Relaxed structures from a DFT study of a C vacancy near the interface of SiO2 on 4H-SiC(11-20)

They can include metastable forms and reference structures, such as a clean host or a free molecule. Learned potentials proposed many of the starting structures, and made any amorphous part.

A periodic cell (C79H4O57Si106, charge -3, net moment 1 μB), relaxed in r2SCAN:
246
Lattice="10.6618 0 0 0 10.0772 0 0.455 0.5969 26.1351" pbc="T T T"
C 8.009 2.116 0.309
C 2.834 2.036 0.587
Si 2.825 0.115 0.675
C 4.552 7.05 0.71
C 10.046 7.189 0.746
Si 1.014 2.573 0.765
Si 6.288 2.737 0.754
C 0.915 4.481 0.777
C 6.317 4.593 0.832
Si 4.564 5.175 0.757
Si 9.901 5.332 0.823
Si 6.35 7.672 0.775
C 1.1 9.476 0.77
Si 1.172 7.632 0.899
C 6.471 9.434 1.03
Si 8.981 2.612 2.068
C 0.092 1.967 2.228
Si 3.7 2.616 2.205
Si 5.491 0.09 2.295
C 5.468 2.003 2.274
C 3.671 4.503 2.257
C 9.012 4.527 2.268
Si 1.895 5.108 2.297
Si 7.252 5.177 2.341
C 7.28 7.029 2.285
Si 3.707 7.677 2.292
Si 9.046 7.858 2.321
C 3.674 9.574 2.256
Si 10.652 10.103 2.255
C 1.968 6.979 2.39
C 8.115 1.997 3.689
Si 8.164 10.115 3.705
Si 2.772 0.103 3.776
C 2.774 1.999 3.75
Si 0.981 2.602 3.771
Si 6.35 2.617 3.797
C 1.001 4.489 3.822
C 6.338 4.509 3.836
Si 4.571 5.149 3.799
Si 9.89 5.138 3.808
C 4.601 7.045 3.811
C 9.918 7.028 3.825
Si 1.016 7.655 3.847
Si 6.38 7.694 3.804
C 1.003 9.537 3.799
C 6.323 9.566 3.874
C 0.11 1.992 5.326
C 5.444 2.006 5.342
Si 3.667 2.625 5.302
Si 8.99 2.612 5.266
C 3.672 4.516 5.333
C 9.002 4.505 5.341
Si 1.896 5.142 5.343
Si 7.231 5.151 5.349
Si 3.687 7.674 5.333
Si 9.018 7.674 5.335
C 3.665 9.56 5.337
C 9.011 9.554 5.346
Si 0.11 10.175 5.323
C 1.915 7.035 5.374
C 7.246 7.043 5.352
Si 5.452 10.188 5.36
C 8.107 2.006 6.842
C 2.775 2.009 6.853
Si 0.996 2.627 6.86
Si 6.332 2.634 6.866
C 1.009 4.515 6.883
C 6.339 4.523 6.888
Si 9.895 5.149 6.863
Si 4.565 5.155 6.865
C 4.575 7.049 6.871
C 9.903 7.043 6.884
Si 1.014 7.672 6.883
Si 6.352 7.679 6.87
C 1.005 9.561 6.882
C 6.337 9.563 6.901
Si 2.779 10.189 6.861
Si 8.113 10.187 6.854
C 5.44 2.015 8.416
C 10.77 2.015 8.419
Si 3.663 2.635 8.389
Si 8.994 2.638 8.383
C 3.674 4.525 8.408
C 9.008 4.526 8.405
Si 1.9 5.157 8.41
Si 7.235 5.162 8.409
C 1.907 7.051 8.421
C 7.239 7.054 8.411
Si 3.681 7.681 8.396
Si 9.011 7.683 8.404
C 3.672 9.568 8.406
C 8.998 9.569 8.413
Si 5.447 10.198 8.414
Si 10.77 10.198 8.411
C 2.768 2.011 9.926
C 8.101 2.023 9.938
Si 6.325 2.647 9.948
Si 4.573 5.161 9.935
Si 9.9 5.167 9.929
C 4.581 7.053 9.922
C 9.911 7.06 9.945
Si 1.023 7.689 9.945
Si 6.354 7.689 9.932
Si 2.777 10.188 9.936
Si 8.111 10.203 9.937
Si 0.995 2.644 9.958
C 1.014 4.532 9.959
C 6.35 4.532 9.95
C 1 9.578 9.954
C 6.329 9.578 9.961
Si 3.653 2.644 11.448
Si 3.688 7.682 11.436
C 5.426 2.035 11.502
C 10.755 2.045 11.533
Si 8.984 2.652 11.469
C 3.683 4.527 11.474
C 9.02 4.541 11.471
Si 1.918 5.175 11.486
Si 7.243 5.173 11.47
C 1.915 7.065 11.481
C 7.267 7.063 11.46
Si 9.031 7.706 11.475
C 3.661 9.564 11.482
C 8.997 9.588 11.476
Si 5.423 10.221 11.496
Si 10.765 10.223 11.482
C 2.718 2.006 12.938
C 4.644 7.01 12.916
C 8.059 2.011 13.006
C 6.364 4.54 13.034
Si 4.584 5.135 13.007
Si 9.938 5.202 12.974
C 9.942 7.083 13.021
Si 1.061 7.717 13.018
Si 6.39 7.715 12.963
C 0.989 9.592 13.029
C 6.304 9.595 13.015
Si 2.767 10.207 13.012
Si 8.075 10.181 13.004
Si 1 2.695 13.077
Si 6.304 2.655 13.055
C 1.069 4.592 13.066
Si 8.948 2.705 14.437
Si 3.853 7.66 14.406
Si 3.549 2.573 14.453
C 9.025 4.587 14.487
Si 7.274 5.276 14.501
C 7.253 7.133 14.523
C 2.068 7.182 14.544
Si 9.008 7.682 14.531
C 3.711 9.502 14.505
C 8.982 9.535 14.497
Si 10.688 10.189 14.524
C 5.33 2.014 14.578
C 10.692 2.008 14.607
C 3.709 4.478 14.597
Si 1.981 5.302 14.601
Si 5.428 10.212 14.576
H 8.495 9.914 15.402
H 2.838 2.083 15.65
O 0.95 5.031 15.839
O 4.756 7.243 15.75
O 6.186 9.459 15.847
O 5.429 2.681 15.919
O 6.429 4.98 15.873
Si 10.005 5.297 15.911
O 9.694 6.905 15.867
O 0.558 9.444 15.886
O 3.061 9.436 15.852
O 8.402 2.335 15.963
O 0.293 2.404 16.027
Si 4.97 4.277 15.985
Si 6.288 7.818 15.971
Si 1.779 8.38 15.961
Si 9.626 2.805 16.94
O 9.575 4.423 17.227
O 4.336 4.677 17.411
O 6.934 7.531 17.447
O 1.67 7.574 17.353
O 9.558 2.084 18.35
Si 1.767 7.876 18.927
Si 7.177 8.23 18.895
O 8.637 8.962 18.944
Si 4.582 4.369 18.964
O 5.878 9.181 19.141
O 3.349 8.125 19.184
O 0.683 9.05 19.249
O 4.078 2.879 19.259
O 6.162 4.463 19.295
O 3.695 10.512 19.64
Si 9.275 2.189 19.932
O 3.742 5.385 19.876
O 1.422 6.6 19.869
Si 4.428 9.118 19.858
Si 9.895 9.292 19.945
O 7.197 7.21 20.131
Si 3.316 1.855 20.217
O 1.729 2.127 20.196
O 7.739 2.579 20.239
O 9.7 0.733 20.454
Si 6.878 3.889 20.639
O 10.175 3.3 20.672
Si 2.484 5.794 20.801
Si 0.986 3.077 21.284
O 7.79 5.035 21.302
O 9.913 8.404 21.289
O 1.735 4.503 21.391
O 4.6 8.734 21.417
Si 7.205 6.514 21.589
O 5.686 3.615 21.685
O 3.722 1.944 21.771
O 3.056 6.686 22.023
O 5.691 6.471 22.153
O 6.157 1.234 22.405
Si 4.435 7.457 22.412
Si 5.054 2.405 22.545
O 0.981 2.379 22.744
O 8.111 7.261 22.682
Si 9.139 8.507 22.713
O 8.314 9.892 22.723
Si 7.5 1.079 23.3
O 8.402 2.433 23.378
O 4.437 7.942 23.933
O 10.174 8.356 23.935
O 4.648 2.854 24.023
Si 0.926 3.21 24.147
O 10.206 4.041 24.059
O 2.357 3.977 24.288
O 7.601 4.742 24.338
Si 8.727 3.529 24.587
O 6.947 0.924 24.769
Si 3.729 3.607 25.145
Si 4 8.345 25.444
Si 10.295 8.976 25.449
O 4.345 5.067 25.544
O 7.436 7.474 25.526
O 0.982 9.925 25.537
O 3.954 9.985 25.524
O 9.151 10.078 25.547
O 0.781 2.458 25.567
Si 7.728 5.859 25.553
O 9.326 5.638 25.735
O 2.505 7.727 25.713
H 5.877 2.95 25.779
H 1.903 5.481 26.047
Si 7.919 0.893 26.106

A periodic cell (C79H4O57Si106, charge -3, net moment 1 μB), relaxed in r2SCAN:
246
Lattice="10.6618 0 0 0 10.0772 0 0.455 0.5969 26.1351" pbc="T T T"
C 8.091 2.209 0.458
C 2.787 2.08 0.596
Si 2.729 0.155 0.655
Si 8.349 0.306 0.685
Si 4.574 5.222 0.728
C 4.59 7.12 0.661
C 10.068 7.171 0.668
Si 6.406 7.674 0.688
C 6.55 9.564 0.662
Si 0.962 2.583 0.815
Si 6.329 2.76 0.753
C 0.918 4.495 0.794
C 6.333 4.639 0.817
Si 9.919 5.345 0.782
C 0.998 9.509 0.769
Si 1.166 7.676 0.863
Si 8.998 2.757 2.139
Si 5.497 0.174 2.162
C 5.468 2.066 2.248
Si 3.688 2.673 2.185
C 3.683 4.566 2.237
C 7.335 7.158 2.228
Si 3.718 7.737 2.249
Si 9.191 7.833 2.234
C 3.687 9.634 2.186
Si 10.213 10.071 2.155
C 10.695 2.006 2.27
C 9.024 4.645 2.274
Si 1.899 5.16 2.29
Si 7.27 5.27 2.311
C 1.98 7.036 2.36
Si 2.741 0.157 3.72
Si 8.257 0.262 3.717
C 2.776 2.057 3.73
C 6.415 9.648 3.71
C 8.109 2.166 3.753
Si 0.969 2.639 3.765
Si 6.35 2.716 3.786
C 1.016 4.538 3.818
C 6.347 4.609 3.807
Si 4.581 5.225 3.775
Si 9.919 5.209 3.814
C 4.631 7.125 3.767
C 9.95 7.074 3.814
Si 1.041 7.735 3.83
Si 6.417 7.771 3.751
C 0.979 9.589 3.764
Si 0.138 0.152 5.295
Si 5.487 0.181 5.26
C 0.117 2.054 5.333
C 5.455 2.075 5.311
Si 3.674 2.683 5.276
Si 9.007 2.71 5.299
C 3.691 4.578 5.311
C 9.022 4.591 5.348
Si 1.914 5.2 5.329
Si 7.25 5.226 5.329
C 7.266 7.121 5.31
Si 3.709 7.739 5.299
Si 9.042 7.751 5.309
C 3.695 9.625 5.275
C 9.023 9.634 5.343
C 1.942 7.091 5.353
Si 2.809 0.17 6.823
Si 8.135 0.173 6.843
C 2.794 2.067 6.832
C 8.122 2.071 6.849
Si 6.348 2.693 6.846
Si 4.582 5.214 6.844
C 4.596 7.109 6.842
Si 6.372 7.743 6.834
C 6.354 9.628 6.831
Si 1.013 2.685 6.851
C 1.028 4.574 6.874
C 6.357 4.585 6.865
Si 9.918 5.222 6.86
C 9.926 7.115 6.863
Si 1.043 7.734 6.862
C 1.034 9.621 6.863
C 5.459 2.07 8.393
C 10.79 2.069 8.41
Si 3.682 2.688 8.369
Si 9.014 2.695 8.383
C 3.695 4.578 8.391
C 9.028 4.585 8.397
Si 1.92 5.211 8.398
Si 7.253 5.218 8.391
C 1.927 7.105 8.404
C 7.258 7.113 8.381
Si 3.701 7.734 8.373
Si 9.033 7.742 8.386
C 3.695 9.62 8.374
C 9.019 9.625 8.399
Si 5.466 10.252 8.368
Si 10.796 10.251 8.393
C 2.79 2.058 9.908
C 8.121 2.071 9.932
Si 1.016 2.691 9.947
Si 6.346 2.692 9.93
C 1.034 4.579 9.948
C 6.369 4.579 9.932
Si 4.592 5.208 9.921
Si 9.92 5.216 9.921
C 4.601 7.1 9.901
C 9.93 7.109 9.93
Si 1.044 7.736 9.93
Si 6.373 7.737 9.909
C 1.021 9.625 9.94
C 6.349 9.626 9.926
Si 2.799 10.233 9.914
Si 8.133 10.252 9.923
Si 3.675 2.682 11.433
C 7.284 7.104 11.439
Si 3.708 7.721 11.419
C 5.448 2.073 11.483
C 10.776 2.085 11.521
Si 9.005 2.693 11.464
C 3.702 4.566 11.463
C 9.04 4.582 11.463
Si 1.937 5.214 11.476
Si 7.261 5.213 11.456
C 1.933 7.104 11.468
Si 9.05 7.746 11.462
C 3.68 9.603 11.463
C 9.016 9.628 11.462
Si 5.443 10.258 11.474
Si 10.787 10.263 11.469
C 2.74 2.039 12.922
C 4.659 7.042 12.901
Si 6.406 7.746 12.947
C 8.082 2.043 13.002
Si 6.325 2.684 13.041
C 6.382 4.57 13.021
Si 4.603 5.166 13.001
Si 9.955 5.235 12.969
C 9.958 7.116 13.01
Si 1.078 7.749 13.008
C 1.008 9.625 13.016
C 6.322 9.625 12.998
Si 2.788 10.239 12.999
Si 8.093 10.213 12.994
Si 1.023 2.728 13.064
C 1.088 4.625 13.057
Si 3.572 2.596 14.44
Si 8.972 2.73 14.44
Si 3.865 7.685 14.395
C 9.042 4.611 14.484
Si 7.288 5.298 14.493
C 2.081 7.207 14.535
C 7.268 7.154 14.506
Si 9.022 7.708 14.524
C 3.726 9.526 14.499
C 8.999 9.563 14.487
Si 10.709 10.216 14.513
C 5.353 2.032 14.561
C 10.719 2.036 14.594
C 3.73 4.501 14.601
Si 1.999 5.328 14.595
Si 5.448 10.228 14.567
H 8.514 9.943 15.392
H 2.866 2.096 15.636
O 4.765 7.252 15.736
O 0.966 5.058 15.832
O 6.201 9.461 15.84
O 5.463 2.689 15.902
O 6.442 5 15.866
Si 10.02 5.317 15.909
O 9.704 6.926 15.861
O 3.079 9.449 15.852
O 0.577 9.47 15.876
O 8.448 2.349 15.973
O 0.338 2.429 16.009
Si 4.993 4.28 15.993
Si 6.3 7.818 15.96
Si 1.791 8.398 15.96
Si 9.681 2.814 16.943
O 9.609 4.434 17.226
O 1.651 7.583 17.348
O 4.375 4.613 17.445
O 6.942 7.473 17.425
O 9.67 2.076 18.349
Si 1.735 7.795 18.939
Si 7.172 8.107 18.905
Si 4.568 4.293 19.006
O 8.612 8.87 18.963
O 5.872 9.049 19.144
O 3.308 8.067 19.203
O 3.971 2.854 19.346
O 0.635 8.922 19.334
O 6.133 4.294 19.381
O 3.764 10.46 19.598
O 1.419 6.481 19.843
Si 4.421 9.035 19.849
Si 9.332 2.116 19.924
O 3.788 5.376 19.895
Si 9.84 9.204 19.993
O 7.201 7.059 20.127
O 7.784 2.449 20.189
Si 3.333 1.737 20.292
O 1.736 1.948 20.3
O 9.705 0.658 20.457
O 10.205 3.21 20.722
Si 6.878 3.681 20.688
Si 2.496 5.719 20.8
Si 1.018 2.973 21.328
O 7.739 4.867 21.345
O 1.799 4.388 21.367
O 9.74 8.379 21.361
O 4.594 8.66 21.406
Si 7.171 6.354 21.59
O 3.777 1.718 21.836
O 5.806 3.226 21.775
O 3.023 6.634 22.03
O 5.647 6.369 22.145
Si 4.416 7.394 22.406
Si 5.037 2.182 22.738
O 8.095 7.034 22.711
O 1.024 2.32 22.804
Si 8.997 8.372 22.802
O 8.018 9.625 23.044
O 5.967 0.937 23.081
O 8.112 2.108 23.89
O 4.435 7.934 23.913
O 10.133 8.264 23.936
Si 7.318 0.687 23.992
O 4.506 2.922 24.048
O 10.053 3.836 24.005
Si 0.852 3.172 24.18
O 2.224 4.048 24.333
O 7.577 4.641 24.387
Si 8.649 3.393 24.743
Si 3.616 3.677 25.161
O 9.096 10.156 25.343
Si 3.983 8.387 25.404
Si 10.27 8.996 25.386
O 6.564 10.524 25.439
O 4.311 5.109 25.544
Si 7.761 5.828 25.514
O 7.483 7.459 25.466
O 0.948 9.939 25.485
O 3.849 10.022 25.492
O 0.734 2.462 25.619
H 5.976 2.953 25.737
O 9.361 5.614 25.686
O 2.513 7.738 25.697
H 1.903 5.482 26.058

A periodic cell (C79H4O57Si106, charge -2), relaxed in r2SCAN:
246
Lattice="10.6618 0 0 0 10.0772 0 0.455 0.5969 26.1351" pbc="T T T"
C 8.011 2.14 0.298
C 2.84 2.079 0.578
Si 2.824 0.155 0.672
Si 6.285 2.748 0.736
Si 4.56 5.194 0.747
C 4.526 7.07 0.705
Si 1.031 2.658 0.753
C 0.902 4.571 0.768
C 6.31 4.596 0.817
Si 6.33 7.67 0.775
C 1.097 9.544 0.798
Si 9.872 5.413 0.856
C 9.961 7.333 0.862
Si 1.13 7.709 0.95
C 6.545 9.428 1.065
Si 9 2.624 2.042
C 0.145 2.071 2.227
Si 3.708 2.632 2.195
C 3.688 9.589 2.245
Si 5.505 0.087 2.294
Si 0.053 0.178 2.265
C 5.47 2 2.254
C 3.67 4.519 2.252
C 9 4.542 2.269
Si 1.896 5.145 2.293
Si 7.224 5.147 2.339
C 7.193 6.972 2.297
Si 3.699 7.692 2.292
C 1.959 7.011 2.401
Si 8.863 7.846 2.451
C 8.15 1.914 3.623
Si 8.226 9.927 3.574
C 2.794 2.009 3.749
Si 2.8 0.112 3.776
Si 1.014 2.638 3.771
Si 6.376 2.571 3.771
C 1.013 4.514 3.826
C 6.338 4.471 3.84
Si 4.572 5.139 3.797
Si 9.893 5.137 3.806
C 4.58 7.034 3.821
C 9.911 7.022 3.84
Si 6.347 7.678 3.814
C 1.041 9.56 3.8
Si 1.009 7.676 3.85
C 6.328 9.547 3.867
Si 9.006 2.572 5.223
C 0.131 1.99 5.316
C 5.462 1.991 5.335
Si 3.687 2.621 5.295
C 3.677 4.512 5.338
C 9.004 4.479 5.33
Si 7.236 5.131 5.339
Si 1.903 5.151 5.341
Si 3.683 7.674 5.334
Si 9.021 7.66 5.34
C 9.035 9.536 5.309
C 3.686 9.559 5.341
Si 0.13 10.173 5.308
Si 5.471 10.174 5.348
C 1.911 7.044 5.38
C 7.245 7.027 5.353
C 2.789 2.002 6.849
C 8.121 1.993 6.822
Si 1.009 2.621 6.849
Si 8.128 10.176 6.816
Si 6.346 2.621 6.851
C 1.015 4.509 6.882
C 6.346 4.51 6.887
Si 4.573 5.147 6.859
Si 9.898 5.13 6.853
C 4.578 7.04 6.874
C 9.907 7.025 6.891
Si 1.015 7.667 6.884
Si 6.355 7.665 6.865
C 6.354 9.549 6.896
C 1.016 9.555 6.88
Si 2.791 10.182 6.853
C 5.453 2.005 8.412
C 10.78 2.006 8.413
Si 3.674 2.627 8.377
Si 9.003 2.623 8.365
C 3.682 4.516 8.408
C 9.012 4.511 8.403
Si 1.906 5.149 8.405
Si 7.239 5.148 8.401
C 1.913 7.045 8.425
C 7.245 7.041 8.414
Si 3.689 7.67 8.39
Si 9.019 7.668 8.397
C 3.681 9.557 8.408
C 9.008 9.557 8.393
Si 5.46 10.186 8.402
Si 10.782 10.188 8.394
C 2.778 2.006 9.921
C 8.111 2.01 9.928
Si 1.003 2.636 9.948
Si 6.336 2.634 9.941
Si 4.576 5.151 9.931
Si 9.907 5.153 9.921
C 4.585 7.045 9.926
C 9.916 7.049 9.945
Si 1.024 7.677 9.942
Si 6.36 7.675 9.93
Si 2.784 10.189 9.927
Si 8.117 10.191 9.918
C 1.02 4.523 9.957
C 6.352 4.522 9.953
C 1.005 9.569 9.954
C 6.34 9.564 9.954
Si 3.657 2.633 11.442
Si 3.698 7.667 11.441
C 5.434 2.021 11.5
C 10.763 2.034 11.527
Si 8.992 2.643 11.457
C 3.687 4.516 11.476
C 9.026 4.531 11.467
Si 1.92 5.163 11.483
Si 7.249 5.161 11.472
C 1.923 7.057 11.481
C 7.274 7.057 11.468
Si 9.044 7.689 11.468
C 3.67 9.557 11.477
C 9 9.575 11.471
Si 5.436 10.205 11.47
Si 10.775 10.21 11.483
C 2.724 1.994 12.933
C 4.644 6.995 12.922
C 8.071 2.007 13
Si 6.319 2.65 13.047
C 6.37 4.532 13.036
Si 4.588 5.119 13.009
Si 9.941 5.191 12.973
C 9.948 7.073 13.021
Si 1.067 7.703 13.022
Si 6.378 7.7 12.969
C 0.991 9.58 13.03
C 6.298 9.591 13.01
Si 2.757 10.192 12.999
Si 8.077 10.187 12.994
Si 1.005 2.684 13.073
C 1.071 4.581 13.065
Si 8.958 2.698 14.439
Si 3.855 7.646 14.414
Si 3.554 2.562 14.451
C 9.028 4.578 14.486
Si 7.278 5.269 14.507
C 7.255 7.13 14.524
C 2.07 7.172 14.55
Si 9.015 7.668 14.537
C 3.716 9.489 14.491
C 8.98 9.522 14.482
Si 10.688 10.181 14.525
C 5.341 2.011 14.582
C 10.699 2 14.605
C 3.713 4.465 14.595
Si 1.982 5.291 14.608
Si 5.44 10.194 14.588
H 8.487 9.898 15.386
H 2.855 2.059 15.65
O 0.951 5.019 15.842
O 4.758 7.244 15.759
O 3.051 9.455 15.817
O 5.45 2.671 15.899
O 6.43 4.976 15.874
Si 10.006 5.283 15.919
O 9.697 6.894 15.868
O 0.551 9.434 15.883
O 6.191 9.454 15.852
O 8.407 2.319 15.956
O 0.294 2.395 16.023
Si 4.974 4.268 15.99
Si 6.293 7.808 15.991
Si 1.78 8.379 15.965
Si 9.626 2.786 16.947
O 9.571 4.407 17.224
O 4.332 4.655 17.406
O 1.681 7.586 17.358
O 6.942 7.527 17.457
O 9.556 2.066 18.353
Si 1.762 7.879 18.941
Si 7.175 8.217 18.922
Si 4.573 4.366 18.97
O 8.636 8.94 18.973
O 5.874 9.169 19.143
O 3.341 8.134 19.193
O 4.039 2.889 19.266
O 6.157 4.45 19.282
O 0.671 9.044 19.261
O 3.713 10.518 19.639
Si 9.268 2.183 19.939
O 3.749 5.407 19.863
O 1.416 6.592 19.863
Si 4.427 9.117 19.871
Si 9.891 9.284 19.977
Si 3.3 1.847 20.227
O 1.709 2.092 20.209
O 7.731 2.577 20.231
O 7.176 7.198 20.156
O 9.684 0.729 20.47
Si 6.868 3.884 20.634
O 10.169 3.298 20.669
Si 2.484 5.789 20.794
Si 0.979 3.067 21.285
O 7.772 5.026 21.313
O 9.924 8.414 21.331
O 1.747 4.484 21.366
O 4.596 8.729 21.428
Si 7.198 6.505 21.619
O 5.664 3.61 21.665
O 3.704 1.938 21.78
O 3.048 6.677 22.019
O 5.689 6.478 22.199
O 6.141 1.234 22.408
Si 4.418 7.455 22.427
Si 5.04 2.408 22.541
O 8.127 7.24 22.701
O 0.969 2.396 22.757
Si 9.136 8.503 22.751
O 8.278 9.871 22.751
Si 7.472 1.069 23.317
O 8.383 2.422 23.383
O 4.372 7.947 23.945
O 4.641 2.881 24.014
O 10.162 8.363 23.987
O 10.189 4.06 24.062
Si 0.918 3.241 24.15
O 2.348 4.011 24.284
O 7.618 4.759 24.343
Si 8.718 3.525 24.575
O 6.898 0.943 24.787
Si 3.727 3.64 25.13
O 4.34 5.1 25.532
Si 7.735 5.883 25.549
O 7.407 7.491 25.522
Si 3.95 8.367 25.452
Si 10.265 9.043 25.479
O 3.941 10.008 25.527
O 9.141 10.164 25.474
O 0.781 2.512 25.583
O 0.962 9.977 25.577
O 9.343 5.745 25.733
O 2.441 7.786 25.75
H 5.88 2.951 25.761
H 1.885 5.587 26.043
Si 7.91 0.925 26.095

A periodic cell (C79H4O57Si106, charge -2), relaxed in r2SCAN:
246
Lattice="10.6618 0 0 0 10.0772 0 0.455 0.5969 26.1351" pbc="T T T"
C 8.091 2.209 0.458
C 2.788 2.08 0.597
Si 2.728 0.156 0.654
Si 8.347 0.307 0.678
Si 4.575 5.222 0.725
C 4.591 7.12 0.662
C 10.069 7.171 0.67
Si 6.406 7.674 0.685
C 6.549 9.564 0.66
Si 0.962 2.582 0.812
Si 6.329 2.76 0.751
C 0.919 4.495 0.794
C 6.333 4.639 0.817
Si 9.92 5.345 0.779
C 0.996 9.509 0.77
Si 1.166 7.677 0.862
Si 8.998 2.758 2.134
Si 10.21 10.072 2.149
Si 5.496 0.175 2.159
C 5.468 2.066 2.249
Si 3.689 2.674 2.181
C 3.683 4.567 2.238
C 7.335 7.159 2.229
Si 3.718 7.737 2.245
Si 9.191 7.833 2.23
C 3.687 9.634 2.188
C 10.695 2.005 2.271
C 9.024 4.644 2.274
Si 1.899 5.16 2.286
Si 7.27 5.271 2.307
C 1.981 7.036 2.362
Si 2.741 0.159 3.718
Si 8.256 0.262 3.716
C 2.777 2.057 3.731
Si 6.417 7.771 3.746
C 6.415 9.648 3.711
C 8.11 2.166 3.754
Si 0.97 2.638 3.761
Si 6.35 2.716 3.783
C 1.016 4.538 3.819
C 6.347 4.609 3.808
Si 4.581 5.225 3.771
Si 9.92 5.209 3.81
C 4.631 7.125 3.768
C 9.95 7.075 3.815
Si 1.041 7.735 3.826
C 0.982 9.588 3.77
Si 0.138 0.153 5.29
Si 5.488 0.182 5.253
C 0.118 2.054 5.334
C 5.456 2.075 5.314
Si 3.674 2.683 5.271
Si 9.008 2.711 5.293
C 3.691 4.577 5.312
C 9.022 4.591 5.349
Si 1.914 5.199 5.324
Si 7.251 5.226 5.324
C 7.267 7.121 5.312
Si 3.709 7.739 5.294
Si 9.043 7.75 5.303
C 3.696 9.625 5.279
C 9.023 9.632 5.348
C 1.943 7.09 5.354
Si 2.806 0.17 6.819
Si 8.135 0.177 6.838
C 2.795 2.067 6.834
Si 1.014 2.685 6.847
Si 6.351 2.694 6.841
Si 4.583 5.213 6.839
C 4.596 7.108 6.842
Si 6.37 7.741 6.83
C 6.354 9.627 6.834
C 8.124 2.072 6.851
C 1.027 4.575 6.876
C 6.357 4.585 6.867
Si 9.918 5.223 6.855
C 9.926 7.116 6.865
Si 1.042 7.734 6.858
C 1.034 9.62 6.866
C 5.461 2.071 8.397
C 10.79 2.069 8.412
Si 3.683 2.689 8.363
Si 9.015 2.695 8.379
C 3.695 4.579 8.392
C 9.027 4.585 8.4
Si 1.92 5.21 8.394
Si 7.252 5.216 8.386
C 1.929 7.106 8.406
C 7.259 7.112 8.383
Si 3.704 7.73 8.365
Si 9.035 7.74 8.382
C 3.693 9.619 8.38
C 9.019 9.626 8.403
Si 5.467 10.252 8.365
Si 10.798 10.25 8.385
C 2.792 2.062 9.908
C 8.123 2.071 9.934
Si 1.017 2.693 9.943
Si 6.348 2.692 9.931
C 1.034 4.581 9.949
C 6.365 4.581 9.938
Si 4.589 5.208 9.918
Si 9.921 5.214 9.919
C 4.598 7.102 9.905
C 9.93 7.109 9.931
Si 1.04 7.734 9.927
Si 6.374 7.734 9.906
C 1.019 9.626 9.944
C 6.352 9.624 9.924
Si 2.797 10.245 9.909
Si 8.13 10.252 9.92
Si 3.672 2.683 11.432
C 7.286 7.109 11.447
Si 3.711 7.716 11.425
C 5.449 2.071 11.488
C 10.777 2.084 11.521
Si 9.007 2.696 11.462
C 3.702 4.566 11.467
C 9.04 4.584 11.464
Si 1.934 5.213 11.475
Si 7.262 5.212 11.46
C 1.936 7.107 11.468
Si 9.057 7.74 11.458
C 3.684 9.607 11.461
C 9.012 9.627 11.469
Si 5.449 10.255 11.452
Si 10.789 10.261 11.476
C 2.74 2.038 12.922
C 4.655 7.039 12.906
C 8.088 2.051 13.004
Si 6.334 2.691 13.038
C 6.383 4.574 13.026
Si 4.602 5.162 13.006
Si 9.954 5.235 12.972
C 9.96 7.117 13.013
Si 1.079 7.747 13.012
Si 6.39 7.742 12.952
C 1.004 9.623 13.021
C 6.311 9.633 12.995
Si 2.771 10.235 12.99
Si 8.09 10.23 12.993
Si 1.022 2.727 13.064
C 1.087 4.625 13.058
Si 3.571 2.597 14.443
Si 8.977 2.735 14.446
Si 3.863 7.682 14.4
C 9.041 4.615 14.486
Si 7.289 5.303 14.499
C 2.081 7.208 14.538
C 7.267 7.163 14.505
Si 9.026 7.705 14.532
C 3.726 9.524 14.486
C 8.992 9.561 14.48
Si 10.704 10.219 14.52
C 5.359 2.041 14.571
C 10.722 2.039 14.595
C 3.73 4.5 14.602
Si 1.996 5.328 14.603
Si 5.454 10.223 14.581
H 8.503 9.936 15.387
H 2.878 2.085 15.641
O 4.763 7.265 15.742
O 0.964 5.059 15.835
O 3.064 9.48 15.815
O 6.202 9.468 15.843
O 5.478 2.692 15.889
O 6.44 5.008 15.868
Si 10.018 5.316 15.92
O 9.704 6.927 15.863
O 0.566 9.467 15.877
O 8.449 2.346 15.971
O 0.337 2.433 16.008
Si 4.994 4.283 16.003
Si 6.301 7.82 15.974
Si 1.79 8.406 15.964
Si 9.679 2.809 16.952
O 9.603 4.43 17.227
O 1.668 7.595 17.347
O 4.374 4.605 17.447
O 6.95 7.479 17.426
O 9.666 2.067 18.35
Si 1.742 7.798 18.947
Si 7.176 8.111 18.917
Si 4.567 4.289 19.016
O 8.616 8.87 18.963
O 5.873 9.05 19.138
O 3.315 8.068 19.202
O 3.967 2.85 19.341
O 0.636 8.921 19.33
O 6.134 4.289 19.377
O 3.765 10.459 19.599
O 1.422 6.479 19.837
Si 9.33 2.112 19.931
O 3.788 5.376 19.895
Si 4.425 9.036 19.855
Si 9.843 9.201 19.997
O 7.199 7.057 20.13
O 7.782 2.444 20.187
Si 3.329 1.736 20.294
O 1.732 1.948 20.296
O 9.708 0.655 20.461
O 10.204 3.212 20.718
Si 6.879 3.678 20.688
Si 2.495 5.718 20.803
Si 1.017 2.972 21.327
O 7.74 4.864 21.342
O 1.798 4.387 21.367
O 9.739 8.374 21.362
O 4.603 8.659 21.409
Si 7.17 6.35 21.594
O 3.77 1.721 21.837
O 5.802 3.225 21.771
O 3.022 6.637 22.029
O 5.646 6.363 22.147
Si 4.418 7.391 22.408
Si 5.033 2.182 22.736
O 8.095 7.032 22.714
O 1.021 2.317 22.803
Si 8.996 8.37 22.804
O 8.018 9.623 23.048
O 5.96 0.934 23.076
O 8.108 2.105 23.89
O 4.437 7.933 23.914
O 10.135 8.261 23.936
Si 7.309 0.686 23.984
O 10.052 3.834 24.005
O 4.51 2.921 24.051
Si 0.85 3.169 24.179
O 2.223 4.044 24.334
O 7.575 4.639 24.388
Si 8.647 3.392 24.738
Si 3.616 3.677 25.159
O 9.103 10.153 25.349
Si 3.983 8.387 25.403
Si 10.275 8.993 25.382
O 6.565 10.524 25.437
O 4.31 5.108 25.546
Si 7.761 5.828 25.512
O 7.483 7.458 25.467
O 0.953 9.935 25.485
O 3.849 10.021 25.495
O 0.733 2.46 25.619
H 5.974 2.949 25.739
O 9.361 5.613 25.686
O 2.515 7.736 25.701
H 1.903 5.48 26.057
